Relaxed point defects in Bi2ZrO5 (Pnma)

Each is one defect in a periodic cell, named by the atoms that it adds and removes. Nearby atoms may have rearranged, and its site needn't be the most stable one. Unless it was free, the lattice is the bulk crystal's, which may come from another functional.

One interstitial P atom (Bi32O80PZr16, charge +2, atomic moments summing to 0.7 μB), loosely relaxed in r2SCAN:
129
Lattice="0 0 -12.5603 9.943 6.8454 -6.2801 9.943 -6.8454 -6.2801" pbc="T T T"
Bi 16.613 -0.306 -21.68
O 14.8 1.827 -21.455
O 18.961 -0.254 -20.922
O 14.287 -3.092 -19.877
O 16.959 1.702 -19.868
O 14.152 -0.128 -19.837
O 14.162 3.711 -19.768
O 16.803 -1.562 -19.732
Zr 14.908 1.756 -19.186
Bi 11.521 -3.398 -18.779
Bi 11.708 -0.022 -18.766
Bi 18.176 0.116 -18.784
Bi 11.734 3.347 -18.679
O 10.054 -1.793 -18.362
Zr 14.951 -1.615 -18.437
O 9.934 4.841 -18.239
O 13.111 1.666 -17.951
O 12.894 -1.661 -17.858
O 15.787 0.271 -17.828
O 7.925 -1.783 -16.768
O 10.811 -3.698 -16.707
O 10.791 0.132 -16.679
O 7.832 5.168 -16.694
O 8.039 -5.283 -16.576
O 8.137 1.597 -16.617
O 10.9 3.12 -16.606
O 15.009 -1.685 -16.231
Zr 9.972 -1.778 -16.076
Zr 9.96 5.079 -16.05
Bi 6.736 3.193 -15.921
Bi 6.658 -3.667 -15.834
Bi 6.722 -0.22 -15.786
Bi 16.613 0.1 -15.704
Bi 13.173 -3.525 -15.552
Bi 13.187 -0.127 -15.6
Bi 13.118 3.294 -15.622
Zr 9.899 -5.246 -15.34
Zr 9.934 1.631 -15.315
O 4.958 1.662 -15.167
O 14.842 1.598 -15.148
O 9.108 -3.29 -14.771
O 11.78 -1.804 -14.828
O 19.183 -0.151 -14.778
O 9.061 3.568 -14.814
O 11.718 4.975 -14.773
O 11.968 -5.192 -14.706
O 9.14 -0.273 -14.716
O 12.013 1.619 -14.634
O 7.19 1.758 -13.692
O 14.025 -3.322 -13.492
O 13.994 -0.284 -13.486
O 16.908 1.686 -13.549
O 14.017 3.562 -13.476
O 6.838 -1.668 -13.403
O 16.7 -1.643 -13.345
O 4.007 0.034 -13.181
O 9.893 -5.176 -13.067
O 9.906 1.733 -13.098
Zr 5.258 1.93 -13.069
Bi 0.874 -0.216 -13.019
Zr 14.823 1.676 -12.967
Bi 8.232 -3.344 -12.713
Bi 8.361 3.509 -12.715
Bi 8.251 0.023 -12.623
Bi 11.66 -0.053 -12.495
Bi 11.636 -3.48 -12.413
Bi 11.735 3.365 -12.411
Zr 14.888 -1.783 -12.17
Bi 17.75 0.105 -12.241
O 10.014 -1.751 -12.061
Zr 5.063 -1.739 -12.052
O 10.027 5.15 -12.073
P 3.147 0.461 -11.893
O 5.981 0.292 -11.664
O 3.476 1.987 -11.723
O 6.002 3.35 -11.677
O 15.695 0.174 -11.563
O 13.06 1.627 -11.645
O 5.853 -3.596 -11.54
O 12.827 -1.776 -11.482
O 3.012 -1.978 -11.44
O 7.891 -1.708 -10.488
O 7.924 5.166 -10.453
O 10.765 -3.583 -10.362
O 0.643 0.105 -10.379
O 10.778 0.229 -10.416
O 10.791 3.266 -10.354
O 8.136 1.803 -10.304
O 8.064 -5.096 -10.242
O 14.962 -1.784 -9.936
O 5.103 -1.604 -9.91
Zr 9.977 5.177 -9.861
Zr 9.956 -1.653 -9.806
Bi 6.753 3.528 -9.576
Bi 6.721 -3.308 -9.473
Bi 6.721 0.141 -9.536
Bi 13.213 0.283 -9.411
Bi 13.234 -3.114 -9.258
Bi 3.269 -0.207 -9.203
Bi 13.225 3.706 -9.222
Zr 9.871 -5.019 -9.089
Zr 9.929 1.753 -9.046
O 4.842 1.577 -8.897
O 9.021 -3.146 -8.47
O 11.781 -1.638 -8.521
O 9.092 -0.173 -8.489
O 9.068 3.686 -8.473
O 11.719 5.268 -8.492
O 11.924 -5.185 -8.385
O 11.99 1.739 -8.379
O 6.984 1.617 -7.339
O 4.149 -0.279 -7.153
O 6.777 -1.73 -7.147
O 9.869 -4.963 -6.847
O 9.795 1.738 -6.841
Zr 4.975 1.631 -6.664
Bi 8.135 -3.338 -6.372
Bi 8.234 0.068 -6.384
Bi 8.23 3.472 -6.446
Bi 1.669 -0.069 -6.275
Zr 4.992 -1.761 -5.861
O 5.804 -3.694 -5.328
O 5.829 0.145 -5.265
O 3.125 1.592 -5.319
O 5.777 3.146 -5.347
O 2.909 -1.728 -5.195
O 0.892 0.246 -4.203
O 5.069 -1.797 -3.642
Bi 3.163 0.355 -3.329

One interstitial P atom (Bi32O80PZr16, charge +4, atomic moments summing to 0.8 μB), loosely relaxed in r2SCAN:
129
Lattice="0 0 -12.5603 9.943 6.8454 -6.2801 9.943 -6.8454 -6.2801" pbc="T T T"
Bi 16.711 0.095 -22.048
O 14.851 1.668 -21.433
O 19.033 -0.204 -20.997
O 14.055 -0.283 -19.854
O 14.053 -3.278 -19.797
O 16.96 1.637 -19.838
O 16.738 -1.692 -19.729
O 13.989 3.544 -19.736
Zr 14.884 1.635 -19.223
Bi 11.647 -0.205 -18.897
Bi 18.207 -0.009 -18.881
Bi 11.669 -3.585 -18.656
Bi 11.669 3.343 -18.667
Zr 14.912 -1.76 -18.487
O 10.035 -1.781 -18.345
O 10.039 5.132 -18.268
O 13.056 1.585 -17.926
O 12.878 -1.725 -17.796
O 15.637 0.13 -17.813
O 10.797 0.194 -16.789
O 7.919 -1.674 -16.734
O 7.899 5.124 -16.705
O 8.138 -5.148 -16.593
O 10.797 -3.602 -16.604
O 8.08 1.746 -16.649
O 10.831 3.254 -16.642
O 15.037 -1.891 -16.188
Zr 9.954 -1.683 -16.109
Zr 9.974 5.174 -16.06
Bi 13.234 0.344 -15.951
Bi 6.583 0.101 -15.892
Bi 6.704 -3.323 -15.841
Bi 6.647 3.496 -15.819
Bi 16.675 -0.16 -15.729
Zr 9.895 1.709 -15.563
Bi 13.155 -3.209 -15.508
Bi 13.167 3.662 -15.51
Zr 9.909 -5.116 -15.315
O 4.909 1.679 -15.182
O 14.81 1.783 -15.182
O 11.76 -1.583 -14.774
O 11.778 5.249 -14.812
O 9.06 -3.207 -14.726
O 19.024 -0.202 -14.714
O 9.243 -0.113 -14.727
O 11.931 1.652 -14.703
O 9.178 3.529 -14.702
O 11.96 -5.105 -14.62
O 6.606 -1.973 -13.593
O 7.052 1.626 -13.58
O 16.981 1.718 -13.636
O 14.07 -3.16 -13.488
O 16.739 -1.665 -13.462
O 4.088 -0.256 -13.52
O 14.06 -0.184 -13.542
O 14.044 3.695 -13.498
O 9.817 -5.131 -13.059
Zr 4.944 1.633 -12.965
Bi 7.898 -0.33 -12.916
Bi 11.923 -0.197 -12.931
Zr 14.892 1.75 -12.924
Bi 8.23 -3.541 -12.663
Bi 8.129 3.546 -12.74
Bi 18.163 0.117 -12.616
O 9.972 1.749 -12.551
Bi 1.71 -0.12 -12.506
Bi 11.645 -3.473 -12.383
Bi 11.755 3.416 -12.378
Zr 4.907 -1.792 -12.167
Zr 14.957 -1.666 -12.169
O 10.005 5.099 -11.994
O 10.037 -1.756 -11.935
O 5.888 0.061 -11.673
O 3.157 1.623 -11.654
O 13.125 1.725 -11.744
O 5.854 3.15 -11.655
O 5.758 -3.699 -11.589
O 12.884 -1.703 -11.57
O 15.776 0.252 -11.593
O 2.907 -1.717 -11.48
P 9.459 0.999 -11.329
O 10.594 0.423 -10.465
O 7.856 -1.711 -10.435
O 0.865 0.233 -10.372
O 8.532 1.818 -10.426
O 7.885 5.108 -10.433
O 8.089 -5.239 -10.322
O 10.815 -3.68 -10.34
O 10.94 3.268 -10.253
O 5.03 -1.752 -9.895
O 14.969 -1.681 -9.927
Zr 9.929 -1.792 -9.793
Zr 9.97 5.133 -9.795
Bi 6.659 -3.653 -9.577
Bi 6.546 3.33 -9.563
Bi 6.604 -0.311 -9.374
Bi 13.329 -0.01 -9.413
Bi 3.181 0.234 -9.404
Bi 13.161 -3.436 -9.283
Bi 13.199 3.44 -9.264
Zr 9.926 -5.177 -9.029
O 4.857 1.835 -8.897
O 11.762 -1.633 -8.664
Zr 10.041 1.844 -8.705
O 9.08 -3.237 -8.528
O 11.809 5.168 -8.499
O 9.153 -0.111 -8.415
O 9.162 3.667 -8.377
O 11.987 -5.153 -8.347
O 12.044 1.696 -8.33
O 6.782 -1.556 -7.294
O 4.114 -0.137 -7.27
O 7.037 1.768 -7.315
O 9.835 -5.074 -6.788
Zr 4.932 1.763 -6.688
O 9.902 1.762 -6.639
Bi 8.22 -3.326 -6.458
Bi 8.205 0.115 -6.368
Bi 8.156 3.563 -6.355
Bi 1.779 -0.017 -6.225
Zr 4.989 -1.657 -5.934
O 5.879 -3.541 -5.408
O 5.82 0.266 -5.355
O 3.128 1.7 -5.415
O 5.834 3.273 -5.312
O 2.944 -1.666 -5.232
O 0.868 0.187 -4.077
O 5.09 -1.667 -3.718
Bi 3.184 -0.012 -3.058

One interstitial S atom (Bi32O80SZr16, charge -2), loosely relaxed in r2SCAN:
129
Lattice="0 0 -12.5603 9.943 6.8454 -6.2801 9.943 -6.8454 -6.2801" pbc="T T T"
Bi 16.664 -0.267 -21.755
O 14.8 1.757 -21.473
O 19.039 -0.187 -21.007
O 16.969 1.718 -19.867
O 14.08 -3.157 -19.762
O 16.76 -1.54 -19.831
O 14.09 -0.176 -19.837
O 14.099 3.625 -19.755
Zr 14.916 1.709 -19.259
Bi 11.604 -0.342 -19.087
Bi 18.134 0.314 -18.654
Bi 11.624 3.198 -18.607
Bi 11.786 -3.696 -18.516
Zr 14.953 -1.615 -18.483
O 10.038 -1.779 -18.34
O 9.973 4.864 -18.225
O 15.777 0.251 -17.894
O 12.893 -1.578 -17.819
O 13.184 1.717 -17.841
O 8.199 -5.185 -16.706
O 7.86 -1.805 -16.721
O 10.747 0.245 -16.699
O 8.204 1.785 -16.742
O 7.865 5.168 -16.706
O 10.936 3.224 -16.553
O 10.807 -3.578 -16.521
O 15.103 -1.718 -16.268
Zr 9.883 -1.667 -16.052
Zr 9.936 5.145 -16.073
Bi 6.735 -3.662 -15.959
Bi 13.138 0.461 -16.011
Bi 6.686 3.2 -15.9
Bi 16.728 -0.214 -15.479
Bi 13.158 3.712 -15.442
Zr 9.96 -5.154 -15.288
Bi 13.289 -2.617 -15.27
Bi 6.568 -0.341 -15.342
Zr 9.898 1.663 -15.314
O 4.808 1.87 -15.259
O 14.784 1.788 -15.207
O 9.066 3.6 -14.861
O 9.039 -3.263 -14.775
O 8.946 -0.163 -14.814
O 19.009 -0.202 -14.763
O 12.004 1.756 -14.671
O 11.633 5.148 -14.657
O 11.381 -1.432 -14.581
O 11.922 -5.311 -14.534
O 4.671 -0.322 -13.88
O 7.034 1.641 -13.716
O 16.941 1.656 -13.634
O 14.266 -3.287 -13.479
O 6.852 -1.684 -13.517
O 16.688 -1.573 -13.516
O 14.089 -0.247 -13.509
O 14.01 3.6 -13.431
O 9.841 1.711 -13.115
O 9.832 -5.072 -13.031
Zr 4.98 1.665 -13.007
Zr 14.884 1.664 -12.964
Bi 8.263 3.69 -12.805
Bi 8.266 -3.178 -12.727
Bi 1.454 -0.308 -12.736
Bi 11.66 -0.246 -12.719
O 3.003 1.159 -12.657
Bi 11.633 -3.661 -12.357
Bi 8.19 0.313 -12.378
Bi 18.056 0.329 -12.32
Bi 11.687 3.205 -12.282
Zr 4.996 -1.642 -12.212
O 10.031 -1.672 -12.085
Zr 14.958 -1.671 -12.131
O 10.028 5.018 -12.007
O 6.125 3.362 -11.848
O 5.867 -3.563 -11.673
O 2.938 -1.612 -11.686
O 12.886 -1.769 -11.584
O 15.818 0.23 -11.587
O 5.824 0.251 -11.618
O 13.224 1.701 -11.526
S 3.846 2.432 -10.691
O 7.922 -1.765 -10.495
O 0.817 0.188 -10.462
O 8.117 -5.201 -10.38
O 10.685 -3.578 -10.428
O 10.783 0.236 -10.385
O 8.214 1.722 -10.432
O 7.889 5.083 -10.426
O 10.839 3.212 -10.275
O 5.104 -1.719 -9.91
O 15.026 -1.724 -9.913
Zr 9.942 -1.638 -9.839
Bi 6.705 3.242 -9.752
Zr 9.983 5.16 -9.821
Bi 6.662 -3.57 -9.656
Bi 13.194 0.34 -9.585
Bi 3.262 0.244 -9.434
Bi 13.203 -3.139 -9.199
Bi 13.222 3.695 -9.203
Zr 9.879 -5.131 -9.051
Bi 6.742 -0.255 -9.149
Zr 9.923 1.68 -9.006
O 11.9 -5.021 -8.607
O 5.063 1.274 -8.621
O 9.05 -3.193 -8.547
O 9.053 3.621 -8.517
O 11.756 5.251 -8.502
O 11.683 -1.651 -8.43
O 9.14 -0.199 -8.433
O 11.975 1.677 -8.355
O 6.704 -1.605 -7.245
O 7.082 1.678 -7.226
O 3.942 -0.317 -7.065
O 9.823 -5.015 -6.809
O 9.837 1.806 -6.744
Zr 4.975 1.596 -6.585
Bi 8.31 -3.142 -6.516
Bi 8.177 3.646 -6.508
Bi 1.732 -0.279 -6.42
Zr 4.988 -1.728 -5.853
Bi 8.199 0.347 -5.944
O 5.884 -3.655 -5.424
O 5.823 0.174 -5.288
O 3.139 1.659 -5.31
O 5.847 3.223 -5.326
O 2.876 -1.817 -5.159
O 0.804 0.197 -4.129
O 5.066 -1.86 -3.677
Bi 3.18 0.338 -3.296

One interstitial S atom (Bi32O80SZr16), loosely relaxed in r2SCAN:
129
Lattice="0 0 -12.5603 9.943 6.8454 -6.2801 9.943 -6.8454 -6.2801" pbc="T T T"
Bi 16.676 -0.087 -21.968
O 14.849 1.776 -21.444
O 19.006 -0.208 -20.974
O 16.969 1.678 -19.867
O 14.101 -3.23 -19.779
O 14.049 -0.197 -19.788
O 16.741 -1.619 -19.694
O 14.035 3.598 -19.687
Zr 14.908 1.675 -19.226
Bi 11.709 -0.352 -19.14
Bi 18.141 0.074 -18.823
Bi 11.621 -3.702 -18.668
Bi 11.651 3.214 -18.614
O 10.027 -1.758 -18.39
Zr 14.937 -1.702 -18.447
O 10.025 5.065 -18.326
O 12.84 -1.711 -17.857
O 15.77 0.217 -17.844
O 13.139 1.653 -17.85
O 7.886 -1.704 -16.78
O 7.872 5.175 -16.777
O 10.705 -3.677 -16.688
O 10.814 0.194 -16.679
O 8.08 1.655 -16.574
O 10.796 3.236 -16.593
O 8.083 -5.215 -16.549
O 14.934 -1.68 -16.257
Zr 9.95 -1.705 -16.165
Zr 9.934 5.173 -16.089
Bi 13.134 0.328 -16.044
Bi 6.705 -3.503 -15.86
Bi 6.622 -0.088 -15.801
Bi 6.687 3.329 -15.843
Bi 16.585 -0.093 -15.7
Bi 13.261 -3.284 -15.582
Bi 13.185 3.615 -15.455
Zr 9.896 1.696 -15.388
Zr 9.908 -5.159 -15.322
O 4.862 1.712 -15.22
O 14.832 1.777 -15.239
O 11.724 -1.838 -14.915
O 8.952 3.692 -14.851
O 9.037 -3.228 -14.794
O 12.001 -5.121 -14.685
O 9.162 -0.258 -14.738
O 19.029 -0.194 -14.67
O 12.011 1.711 -14.681
O 11.72 5.219 -14.722
O 6.948 1.745 -13.614
O 16.961 1.685 -13.602
O 14.105 -3.237 -13.541
O 6.737 -1.752 -13.476
O 4.094 -0.218 -13.49
O 14.167 -0.211 -13.491
O 14.068 3.599 -13.453
O 16.786 -1.623 -13.385
O 9.715 1.897 -13.327
O 9.861 -5.098 -13.087
Bi 11.837 -0.557 -13.065
Zr 4.925 1.676 -12.943
Zr 14.933 1.667 -12.926
Bi 8.206 3.528 -12.76
Bi 8.235 -3.366 -12.732
Bi 1.776 -0.272 -12.71
Bi 8.075 -0.025 -12.734
Bi 18.167 0.112 -12.553
Bi 11.637 -3.747 -12.339
Bi 11.733 3.159 -12.252
O 10.099 -1.844 -12.051
Zr 4.974 -1.722 -12.145
Zr 14.977 -1.699 -12.145
O 10.034 5.061 -12.033
O 5.86 -3.649 -11.625
O 12.897 -1.765 -11.556
O 5.834 0.187 -11.582
S 10.313 1.012 -11.609
O 3.158 1.621 -11.61
O 5.806 3.217 -11.586
O 2.89 -1.732 -11.509
O 15.791 0.213 -11.525
O 13.314 1.762 -11.457
O 7.925 -1.663 -10.499
O 0.822 0.193 -10.355
O 7.883 5.168 -10.44
O 8.075 -5.214 -10.267
O 10.782 -3.668 -10.318
O 10.887 0.179 -10.157
O 8.008 1.712 -10.118
O 10.913 3.383 -10.144
O 5.031 -1.765 -9.958
O 14.984 -1.746 -9.931
Zr 9.924 -1.767 -9.808
Zr 9.935 5.209 -9.774
Bi 6.66 -3.532 -9.592
Bi 13.274 0.363 -9.629
Bi 3.199 0.208 -9.528
Bi 6.678 3.354 -9.538
Bi 6.7 -0.067 -9.442
Bi 13.228 -3.177 -9.229
Bi 13.167 3.691 -9.155
Zr 9.887 -5.16 -9.012
O 4.899 1.673 -8.924
Zr 9.886 1.792 -8.904
O 9.042 -3.209 -8.513
O 11.991 -5.129 -8.374
O 11.708 -1.706 -8.44
O 9.096 -0.18 -8.401
O 12.04 1.759 -8.369
O 9.022 3.678 -8.445
O 11.736 5.27 -8.386
O 7.005 1.696 -7.309
O 4.1 -0.228 -7.237
O 6.821 -1.626 -7.139
O 9.857 -5.067 -6.819
O 9.855 1.793 -6.796
Zr 4.952 1.678 -6.688
Bi 8.198 -3.301 -6.434
Bi 1.74 -0.344 -6.432
Bi 8.189 3.557 -6.387
Bi 8.225 0.102 -6.32
Zr 5.012 -1.706 -5.897
O 5.921 -3.608 -5.377
O 5.841 3.211 -5.356
O 5.823 0.215 -5.302
O 3.19 1.597 -5.315
O 2.925 -1.741 -5.236
O 0.834 0.21 -4.079
O 5.076 -1.729 -3.707
Bi 3.18 0.29 -3.292

One interstitial S atom (Bi32O80SZr16, charge +2), loosely relaxed in r2SCAN:
129
Lattice="0 0 -12.5603 9.943 6.8454 -6.2801 9.943 -6.8454 -6.2801" pbc="T T T"
Bi 16.63 -0.01 -22.034
O 14.817 1.693 -21.467
O 19.014 -0.214 -20.976
O 16.944 1.693 -19.887
O 14.179 -3.337 -19.797
O 14.085 -0.24 -19.814
O 14.061 3.598 -19.795
O 16.8 -1.661 -19.709
Zr 14.889 1.682 -19.223
Bi 18.121 -0.013 -18.913
Bi 11.666 -0.061 -18.771
Bi 11.485 -3.418 -18.699
Bi 11.666 3.298 -18.726
O 10.032 -1.789 -18.366
Zr 14.941 -1.751 -18.447
O 9.983 5.024 -18.361
O 15.747 0.192 -17.864
O 13.079 1.642 -17.94
O 12.838 -1.652 -17.82
O 7.896 -1.755 -16.78
O 7.88 5.148 -16.754
O 10.757 0.192 -16.704
O 10.795 3.184 -16.657
O 8.085 -5.143 -16.562
O 10.782 -3.585 -16.598
O 8.083 1.717 -16.562
O 14.984 -1.791 -16.283
Zr 9.914 -1.697 -16.087
Zr 9.907 5.082 -16.085
Bi 6.69 -3.454 -15.814
Bi 6.746 -0.069 -15.805
Bi 16.614 0.019 -15.789
Bi 6.752 3.43 -15.791
Bi 13.186 0.096 -15.676
Bi 13.166 3.418 -15.608
Bi 13.017 -3.183 -15.375
Zr 9.888 -5.164 -15.288
O 4.984 1.663 -15.319
Zr 9.891 1.697 -15.322
O 14.814 1.709 -15.195
O 9.071 -0.233 -14.779
O 9.071 3.614 -14.769
O 11.702 5.03 -14.765
O 11.961 -5.166 -14.669
O 9.059 -3.243 -14.736
O 11.682 -1.551 -14.749
O 19.064 -0.172 -14.682
O 12.021 1.719 -14.702
O 7.252 1.708 -13.726
O 16.942 1.708 -13.622
O 14.225 -3.321 -13.512
O 6.838 -1.767 -13.467
O 14.058 -0.214 -13.527
O 4.143 -0.145 -13.512
O 14.047 3.649 -13.543
O 16.768 -1.65 -13.407
Zr 5.296 1.635 -13.238
O 9.867 -5.124 -13.063
O 9.936 1.68 -13.126
Zr 14.866 1.712 -12.956
Bi 8.167 -3.441 -12.68
Bi 8.322 -0.06 -12.66
Bi 18.07 0.056 -12.611
Bi 8.301 3.456 -12.639
Bi 1.577 -0.219 -12.541
Bi 11.725 -0.006 -12.483
Bi 11.692 3.426 -12.451
Bi 11.583 -3.452 -12.355
Zr 4.998 -1.712 -12.219
Zr 14.95 -1.688 -12.149
O 10.048 -1.755 -12.016
O 10.048 5.193 -11.999
O 6.049 0.162 -11.791
O 13.087 1.722 -11.708
O 6.144 3.274 -11.727
O 5.818 -3.643 -11.616
O 2.872 -1.74 -11.575
O 15.791 0.229 -11.613
O 12.883 -1.745 -11.542
O 2.728 1.398 -11.229
S 4.089 2.183 -11.142
O 7.891 -1.7 -10.478
O 0.742 0.092 -10.378
O 10.791 0.192 -10.379
O 10.806 3.256 -10.365
O 7.91 5.163 -10.435
O 10.785 -3.627 -10.334
O 8.146 1.734 -10.324
O 8.053 -5.137 -10.224
O 5.054 -1.632 -10.078
O 14.982 -1.644 -9.945
Zr 9.955 -1.692 -9.78
O 4.768 1.693 -9.793
Zr 9.974 5.164 -9.767
Bi 6.686 -3.42 -9.555
Bi 6.682 -0.02 -9.624
Bi 6.782 3.466 -9.547
Bi 13.204 -0.026 -9.312
Bi 13.198 3.401 -9.297
Bi 13.182 -3.44 -9.249
Bi 3.045 -0.123 -9.229
Zr 9.927 1.718 -9.081
Zr 9.899 -5.114 -8.978
O 9.041 -3.192 -8.477
O 11.776 -1.744 -8.507
O 9.062 -0.194 -8.489
O 9.031 3.656 -8.498
O 11.775 5.156 -8.503
O 12.002 -5.133 -8.356
O 12 1.723 -8.381
O 6.879 1.697 -7.374
O 4.236 -0.056 -7.287
O 6.777 -1.671 -7.178
O 9.796 1.756 -6.882
O 9.862 -5.021 -6.781
Bi 8.155 0.079 -6.465
Bi 8.118 -3.355 -6.406
Zr 4.93 1.715 -6.37
Bi 8.213 3.473 -6.42
Bi 1.648 0.023 -6.128
Zr 4.986 -1.703 -5.905
O 5.814 -3.614 -5.358
O 2.931 -1.667 -5.277
O 5.864 0.185 -5.269
O 3.123 1.702 -5.274
O 5.853 3.256 -5.245
O 0.842 0.233 -4.066
O 5.047 -1.715 -3.686
Bi 3.236 -0.004 -3.035

One interstitial S atom (Bi32O80SZr16, charge +4), loosely relaxed in r2SCAN:
129
Lattice="0 0 -12.5603 9.943 6.8454 -6.2801 9.943 -6.8454 -6.2801" pbc="T T T"
Bi 16.652 0.142 -22.187
O 14.789 1.523 -21.368
O 19.009 -0.198 -21.053
O 16.98 1.74 -19.876
O 14.132 -3.164 -19.763
O 14.106 3.61 -19.808
O 16.77 -1.703 -19.697
Bi 11.964 -3.487 -19.58
O 13.929 -0.297 -19.587
Zr 14.917 1.713 -19.191
Bi 18.159 0.071 -18.961
Bi 11.764 3.724 -18.96
Bi 11.569 0.425 -18.598
O 10.077 -1.946 -18.505
Zr 15.115 -1.734 -18.504
O 10.012 5.166 -18.386
O 15.862 0.231 -17.921
O 13.066 1.831 -17.932
O 12.22 -1.962 -17.503
S 10.759 -2.333 -17.202
O 10.713 -3.832 -17.086
O 7.897 5.147 -16.79
O 10.773 3.291 -16.667
O 8.117 -5.067 -16.603
O 8.051 1.908 -16.588
O 8.035 -1.612 -16.483
O 10.64 0.247 -16.469
O 14.802 -1.583 -16.349
Zr 9.962 5.148 -16.115
Bi 6.789 -3.281 -15.761
Bi 16.61 0.011 -15.842
Bi 6.695 0.196 -15.787
Bi 13.43 -3.6 -15.712
Bi 13.156 3.346 -15.674
Bi 6.756 3.577 -15.677
Bi 13.193 -0.08 -15.537
Zr 9.901 -5.223 -15.292
Zr 9.948 1.897 -15.288
O 4.902 1.725 -15.219
O 14.847 1.709 -15.247
Zr 9.792 -1.433 -15.075
O 11.977 -5.056 -14.765
O 18.985 -0.265 -14.835
O 11.772 5.127 -14.825
O 9.109 -3.346 -14.735
O 11.864 -1.812 -14.731
O 9.035 3.745 -14.714
O 8.824 0.23 -14.595
O 12.002 1.81 -14.623
O 16.946 1.702 -13.664
O 14.102 -3.254 -13.6
O 4.282 -0.237 -13.545
O 14.091 -0.168 -13.543
O 7.008 1.812 -13.546
O 14.125 3.632 -13.537
O 16.756 -1.802 -13.396
O 6.936 -1.682 -13.34
O 9.901 -5.215 -13.097
Zr 14.922 1.744 -12.957
O 9.956 1.898 -13.011
O 9.92 -1.599 -12.885
Zr 5.007 1.727 -12.906
Bi 18.189 -0.176 -12.764
Bi 11.644 -3.277 -12.739
Bi 8.287 3.463 -12.588
Bi 8.235 -3.411 -12.516
Bi 8.151 0.099 -12.464
Bi 11.692 3.48 -12.492
Bi 1.719 0.182 -12.407
Bi 11.702 0.145 -12.333
Zr 5.046 -1.707 -12.192
Zr 14.955 -1.683 -12.221
O 10.066 5.087 -12.016
O 3.199 1.701 -11.783
O 15.793 0.223 -11.662
O 5.86 -3.624 -11.587
O 12.838 -1.714 -11.622
O 5.896 0.217 -11.572
O 13.14 1.745 -11.594
O 2.952 -1.624 -11.548
O 5.804 3.214 -11.502
O 10.506 -3.507 -10.626
O 7.962 -1.728 -10.503
O 7.884 5.078 -10.485
O 10.634 0.073 -10.424
O 0.841 0.205 -10.4
O 10.835 3.147 -10.356
O 8.035 -5.14 -10.301
O 8.082 1.727 -10.216
Bi 13.442 -3.807 -9.953
O 5.063 -1.669 -9.955
O 14.977 -1.616 -9.965
Zr 9.977 5.073 -9.808
Zr 9.915 -1.784 -9.614
Bi 6.64 -3.435 -9.482
Bi 6.661 -0.023 -9.472
Bi 13.23 3.066 -9.449
Bi 6.848 3.411 -9.429
Bi 3.237 -0.132 -9.271
Zr 9.868 -5.182 -9.168
Bi 13.26 -0.33 -9.144
Zr 9.924 1.673 -9.008
O 4.977 1.627 -8.899
O 11.996 -4.996 -8.644
O 11.748 -1.868 -8.542
O 9.071 3.575 -8.451
O 11.783 5.012 -8.503
O 9.08 -3.271 -8.414
O 9.107 -0.208 -8.346
O 11.972 1.622 -8.345
O 4.137 -0.21 -7.228
O 7.067 1.687 -7.248
O 6.858 -1.732 -7.082
O 9.89 -5.225 -6.967
Zr 4.99 1.689 -6.682
O 9.927 1.775 -6.739
Bi 8.233 -3.662 -6.349
Bi 8.119 -0.1 -6.319
Bi 8.293 3.311 -6.229
Bi 1.707 0.024 -6.131
Zr 4.997 -1.734 -5.887
O 5.891 0.198 -5.353
O 3.167 1.704 -5.416
O 5.845 -3.62 -5.274
O 2.957 -1.665 -5.172
O 5.608 3.206 -5.21
O 0.83 0.16 -4.109
O 5.081 -1.659 -3.65
Bi 3.329 -0.35 -2.98
